Relaxed crystal structures

TlAg2PS4 (I-42m), relaxed in r2SCANh:
{"group": "I-42m", "cell": {"a": 6.66, "c": 8.224}, "sites": [["Tl", "2a", 0, 0, 0], ["Ag", "4d", 0, 0.5, 0.25], ["P", "2b", 0, 0, 0.5], ["S", "8i", 0.1804, 0.1804, 0.3606]]}

AgPS3 (C2/m), relaxed in r2SCANh:
{"group": "C2/m", "cell": {"a": 11.226, "b": 7.052, "c": 7.054, "beta": 126.93}, "sites": [["Ag", "4h", 0, 0.2312, 0.5], ["P", "4i", 0.1519, 0, 0.2152], ["S", "4i", 0.1994, 0, 0.5382], ["S", "4i", 0.3221, 0, 0.1975], ["S", "4g", 0, 0.2196, 0]]}

AgP2 (P21/c), relaxed in r2SCANh:
{"group": "P2_1/c", "cell": {"a": 6.213, "b": 5.08, "c": 7.829, "beta": 113.26}, "sites": [["Ag", "4e", 0.1426, 0.4498, 0.402], ["P", "4e", 0.2771, 0.7698, 0.7002], ["P", "4e", 0.412, 0.0931, 0.5849]]}

Ag2S (Cmcm), relaxed in r2SCANh:
{"group": "Cmcm", "cell": {"a": 4.742, "b": 7.009, "c": 7.437}, "sites": [["Ag", "4a", 0, 0, 0], ["Ag", "4c", 0, 0.3953, 0.25], ["S", "4c", 0, 0.78, 0.25]]}

Ag3PS4 (I-43m), relaxed in r2SCANh:
{"group": "I-43m", "cell": {"a": 6.795}, "sites": [["Ag", "6b", 0, 0.5, 0.5], ["P", "2a", 0, 0, 0], ["S", "8c", 0.1742, 0.1742, 0.1742]]}

Ag2PS3 (P-31m), relaxed in r2SCANh:
{"group": "P-31m", "cell": {"a": 6.331, "c": 6.851}, "sites": [["Ag", "2c", "1/3", "2/3", 0], ["Ag", "2d", "1/3", "2/3", 0.5], ["P", "2e", 0, 0, 0.1701], ["S", "6k", 0.3097, 0, 0.247]]}

Ag2PS3 (C2/m), relaxed in r2SCANh:
{"group": "C2/m", "cell": {"a": 6.45, "b": 10.999, "c": 7.51, "beta": 100.75}, "sites": [["Ag", "4g", 0, 0.3244, 0], ["Ag", "4h", 0, 0.1825, 0.5], ["P", "4i", 0.0091, 0, 0.152], ["S", "4i", 0.7165, 0, 0.2063], ["S", "8j", 0.1751, 0.1542, 0.2397]]}

Ag2PS3 (C2/m), relaxed in r2SCANh:
{"group": "C2/m", "cell": {"a": 8.347, "b": 10.806, "c": 6.887, "beta": 63.37}, "sites": [["Ag", "4g", 0, 0.3163, 0], ["Ag", "4h", 0, 0.3214, 0.5], ["P", "4i", 0.147, 0, 0.8853], ["S", "4i", 0.2783, 0, 0.0673], ["S", "8j", 0.1782, 0.1552, 0.7023]]}

Na4P2S6 (C2/m), relaxed in r2SCANh:
{"group": "C2/m", "cell": {"a": 7.717, "b": 11.377, "c": 6.554, "beta": 70.97}, "sites": [["Na", "4g", 0, 0.3266, 0], ["Na", "4h", 0, 0.1639, 0.5], ["P", "4i", 0.1551, 0, 0.9351], ["S", "4i", 0.2346, 0, 0.2014], ["S", "8j", 0.2312, 0.1481, 0.7582]]}

AgPS (I-4), relaxed in r2SCANh:
{"group": "I-4", "cell": {"a": 10.124, "c": 5.771}, "sites": [["Ag", "8g", 0.1771, 0.127, 0.4545], ["P", "8g", 0.1353, 0.0605, 0.0599], ["S", "8g", 0.2829, 0.1179, 0.8412]]}

Ag2S (P212121), relaxed in r2SCANh:
{"group": "P2_12_12_1", "cell": {"a": 4.3, "b": 6.912, "c": 7.411}, "sites": [["Ag", "4a", 0.8574, 0.1103, 0.4524], ["Ag", "4a", 0.4818, 0.7754, 0.3558], ["S", "4a", 0.121, 0.998, 0.15]]}

Ag3PS3 (R3), relaxed in r2SCANh:
{"group": "R3", "cell": {"a": 10.523, "c": 4.576}, "sites": [["Ag", "9b", 0.1735, 0.8982, 0.333], ["P", "3a", 0, 0, 0.8165], ["S", "9b", 0.2067, 0.1167, 0.0359]]}

Ag3PS4 (R3), relaxed in r2SCANh:
{"group": "R3", "cell": {"a": 9.668, "c": 6.364}, "sites": [["Ag", "9b", 0.7385, 0.8124, 0.44], ["P", "3a", 0, 0, -0.0661], ["S", "3a", 0, 0, 0.2666], ["S", "9b", 0.7679, 0.8787, 0.8391]]}
